Relaxed structures from a DFT study of atomic Mo adsorbed on Mo(110) precovered with 7.1 C per nm²

They can include metastable forms and reference structures, such as a clean host or a free molecule. Learned potentials proposed many of the starting structures, and made any amorphous part.

A slab (C8Mo65), relaxed in rev-vdW-DF2 with the first 32 atoms held:
73
Lattice="10.9074 0 0 -3.6358 10.2836 0 0 0 22.5" pbc="T T F"
Mo 0 0 6
Mo 2.727 0 6
Mo 5.454 0 6
Mo 8.181 0 6
Mo -0.909 2.571 6
Mo 1.818 2.571 6
Mo 4.545 2.571 6
Mo 7.272 2.571 6
Mo -1.818 5.142 6
Mo 0.909 5.142 6
Mo 3.636 5.142 6
Mo 6.363 5.142 6
Mo -2.727 7.713 6
Mo 0 7.713 6
Mo 2.727 7.713 6
Mo 5.454 7.713 6
Mo 0.909 1.285 8.226
Mo 3.636 1.285 8.226
Mo 6.363 1.285 8.226
Mo 9.089 1.285 8.226
Mo 0 3.856 8.226
Mo 2.727 3.856 8.226
Mo 5.454 3.856 8.226
Mo 8.181 3.856 8.226
Mo -0.909 6.427 8.226
Mo 1.818 6.427 8.226
Mo 4.545 6.427 8.226
Mo 7.272 6.427 8.226
Mo -1.818 8.998 8.226
Mo 0.909 8.998 8.226
Mo 3.636 8.998 8.226
Mo 6.363 8.998 8.226
Mo 2.756 0.048 10.416
Mo -0.891 2.531 10.397
Mo 4.534 2.581 10.426
Mo 8.158 7.643 10.408
Mo 5.439 7.702 10.418
Mo 4.542 10.27 10.427
Mo 7.271 10.265 10.375
Mo 5.482 0.036 10.535
Mo 1.818 2.586 10.49
Mo 7.298 2.601 10.499
Mo 9.074 5.131 10.463
Mo 3.611 5.189 10.544
Mo 6.339 5.151 10.481
Mo 0.011 7.721 10.476
Mo 2.709 7.736 10.468
Mo 0.89 5.133 10.579
Mo -1.847 9.021 12.383
Mo 5.183 3.792 12.525
Mo 9.162 1.162 12.619
Mo 6.341 8.992 12.613
Mo 3.603 9.096 12.586
Mo 0.82 1.222 12.714
Mo 3.846 1.171 12.67
Mo -0.573 3.613 12.724
Mo -0.85 6.413 12.741
Mo 2.248 6.54 12.7
Mo 6.739 1.813 12.831
C 5.644 0.104 12.945
Mo 2.35 3.633 12.866
Mo 7.759 4.7 12.903
C 0.815 5.107 12.915
C 3.737 5.203 12.938
Mo 5.321 6.541 12.854
Mo 0.739 8.789 12.876
C 8.495 2.91 13.473
C 2.389 1.851 13.986
C -3.19 9.744 14.011
C 6.765 5.969 14.088
C -0.801 8.088 14.127
Mo 8.027 7.501 14.202
Mo -1.332 10.133 14.616

A slab (C8Mo65), relaxed in rev-vdW-DF2 with the first 32 atoms held:
73
Lattice="10.9074 0 0 -3.6358 10.2836 0 0 0 22.5" pbc="T T F"
Mo 0 0 6
Mo 2.727 0 6
Mo 5.454 0 6
Mo 8.181 0 6
Mo -0.909 2.571 6
Mo 1.818 2.571 6
Mo 4.545 2.571 6
Mo 7.272 2.571 6
Mo -1.818 5.142 6
Mo 0.909 5.142 6
Mo 3.636 5.142 6
Mo 6.363 5.142 6
Mo -2.727 7.713 6
Mo 0 7.713 6
Mo 2.727 7.713 6
Mo 5.454 7.713 6
Mo 0.909 1.285 8.226
Mo 3.636 1.285 8.226
Mo 6.363 1.285 8.226
Mo 9.089 1.285 8.226
Mo 0 3.856 8.226
Mo 2.727 3.856 8.226
Mo 5.454 3.856 8.226
Mo 8.181 3.856 8.226
Mo -0.909 6.427 8.226
Mo 1.818 6.427 8.226
Mo 4.545 6.427 8.226
Mo 7.272 6.427 8.226
Mo -1.818 8.998 8.226
Mo 0.909 8.998 8.226
Mo 3.636 8.998 8.226
Mo 6.363 8.998 8.226
Mo 1.795 2.539 10.348
Mo 8.208 0.031 10.404
Mo 7.284 2.605 10.426
Mo 3.621 5.12 10.36
Mo 6.378 5.149 10.448
Mo -2.707 7.749 10.404
Mo 0.029 7.736 10.426
Mo 2.729 7.73 10.448
Mo 7.257 10.262 10.433
Mo 4.521 2.589 10.51
Mo 9.982 2.585 10.472
Mo 0.934 5.126 10.51
Mo -0.89 10.272 10.472
Mo 5.444 0.003 10.563
Mo -1.812 5.135 10.563
Mo 5.407 7.647 10.64
Mo 0.906 1.282 12.526
Mo 2.5 3.536 12.535
Mo 8.977 1.328 12.702
Mo 6.246 1.849 12.662
Mo 5.003 4.729 12.702
Mo 2.792 6.293 12.702
Mo -0.339 6.506 12.66
Mo 7.565 6.643 12.668
Mo -1.741 8.906 12.702
Mo 6.431 9.095 12.719
Mo 3.741 9.346 12.667
Mo 3.59 0.86 12.834
Mo -0.387 3.672 12.835
C 5.506 0.042 12.864
C 4.398 2.765 12.872
Mo 7.609 3.95 12.869
C 1.141 5.068 12.871
C -1.796 5.205 12.866
Mo 1.189 8.49 12.871
C 6.387 5.561 13.917
Mo 5.1 7.213 13.949
C 3.111 7.876 13.916
C 2.045 0.209 14.051
C -0.485 1.998 14.051
Mo 0.12 0.17 14.614

A slab (C8Mo64), relaxed in rev-vdW-DF2 with the first 32 atoms held:
72
Lattice="10.9074 0 0 -3.6358 10.2836 0 0 0 22.5" pbc="T T F"
Mo 0 0 6
Mo 2.727 0 6
Mo 5.454 0 6
Mo 8.181 0 6
Mo -0.909 2.571 6
Mo 1.818 2.571 6
Mo 4.545 2.571 6
Mo 7.272 2.571 6
Mo -1.818 5.142 6
Mo 0.909 5.142 6
Mo 3.636 5.142 6
Mo 6.363 5.142 6
Mo -2.727 7.713 6
Mo 0 7.713 6
Mo 2.727 7.713 6
Mo 5.454 7.713 6
Mo 0.909 1.285 8.226
Mo 3.636 1.285 8.226
Mo 6.363 1.285 8.226
Mo 9.089 1.285 8.226
Mo 0 3.856 8.226
Mo 2.727 3.856 8.226
Mo 5.454 3.856 8.226
Mo 8.181 3.856 8.226
Mo -0.909 6.427 8.226
Mo 1.818 6.427 8.226
Mo 4.545 6.427 8.226
Mo 7.272 6.427 8.226
Mo -1.818 8.998 8.226
Mo 0.909 8.998 8.226
Mo 3.636 8.998 8.226
Mo 6.363 8.998 8.226
Mo 2.746 0.027 10.438
Mo -0.884 2.508 10.416
Mo 1.812 2.574 10.446
Mo 4.526 2.577 10.427
Mo 6.339 5.142 10.434
Mo 5.45 7.727 10.396
Mo -3.624 10.258 10.414
Mo 4.565 10.278 10.442
Mo 5.493 0.048 10.524
Mo 7.296 2.606 10.53
Mo 0.873 5.136 10.545
Mo 9.042 5.136 10.459
Mo 3.592 5.179 10.5
Mo 0 7.725 10.454
Mo 2.718 7.743 10.47
Mo 8.18 7.688 10.467
Mo 5.183 3.843 12.517
Mo -1.779 9.058 12.511
Mo 3.794 1.217 12.629
Mo 3.635 9.153 12.571
Mo 9.084 1.192 12.656
Mo -0.693 3.629 12.705
Mo -0.903 6.352 12.663
Mo 2.211 6.537 12.674
Mo 5.158 6.576 12.682
Mo 6.428 8.91 12.682
Mo 0.842 1.152 12.83
Mo 2.297 3.689 12.761
C 0.757 5.103 12.84
Mo 0.766 8.759 12.813
C 5.602 0.112 12.928
Mo 6.683 1.841 12.878
Mo 7.654 4.941 12.9
C 3.681 5.184 12.961
C 8.369 3.052 13.412
C 6.892 6.919 13.636
C 2.348 1.995 13.803
C -0.659 7.924 14.017
C -3.142 9.762 14.059
Mo -2.609 7.929 14.598
